Relaxed point defects in GeIn3Zr4Cu4 (P-43m)

Each is one defect in a periodic cell, named by the atoms that it adds and removes. Nearby atoms may have rearranged, and its site needn't be the most stable one. Unless it was free, the lattice is the bulk crystal's, which may come from another functional.

One interstitial H atom (Cu16Ge4HIn12Zr16), relaxed in r2SCAN with the lattice free:
49
Lattice="-6.158 -6.1415 -6.1559 -6.1195 -6.1436 6.1195 -6.1174 6.1395 6.1174" pbc="T T T"
Cu -7.62 -4.656 -1.564
Zr -9.177 -6.169 -0.081
In -9.217 -3.084 -0.074
Zr -6.132 -3.085 -0.069
In -3.118 -3.037 -0.138
Cu -10.707 -4.66 1.433
Cu -7.607 -1.511 1.426
Cu -1.453 -1.415 1.429
Zr -12.29 -6.107 2.927
In -12.249 -9.209 2.983
In -9.183 -6.157 2.997
Zr -9.149 -3.081 3
In -6.067 -3.087 2.999
Zr -12.238 -0.006 2.988
In -9.177 -0.015 3.001
Zr -6.1 -0.027 2.994
In -3.039 -0.024 3.015
In -12.161 -3.039 3.055
Cu -10.795 -7.609 4.527
Cu -4.573 -1.538 4.549
Cu -7.613 1.482 4.525
Cu -13.72 -4.673 4.585
Cu -7.596 -4.652 4.57
Cu -10.707 -1.467 4.613
Cu -4.656 4.597 4.631
Ge -12.24 -6.155 6.048
In -15.298 -3.089 6.004
Ge -6.065 -0.062 6.04
Zr -15.311 -6.168 6.053
Zr -9.171 -6.148 6.058
Zr -12.231 -3.087 6.069
In -9.164 -3.067 6.067
Zr -6.086 -3.091 6.062
Ge -12.229 -0.014 6.057
Zr -9.108 0.035 6.107
Zr -6.218 2.951 6.194
Cu -16.869 -4.655 7.533
Cu -13.725 -1.513 7.544
Cu -10.765 1.469 7.537
Cu -10.736 -4.658 7.557
Cu -7.591 -1.533 7.566
H -7.649 2.049 7.625
Zr -9.018 2.967 8.994
Zr -15.3 -3.083 9.086
Zr -9.168 -3.103 9.143
Zr -12.233 -0.026 9.129
In -12.226 -3.086 9.154
In -9.192 -0.065 9.168
Ge -12.21 -0.008 12.186
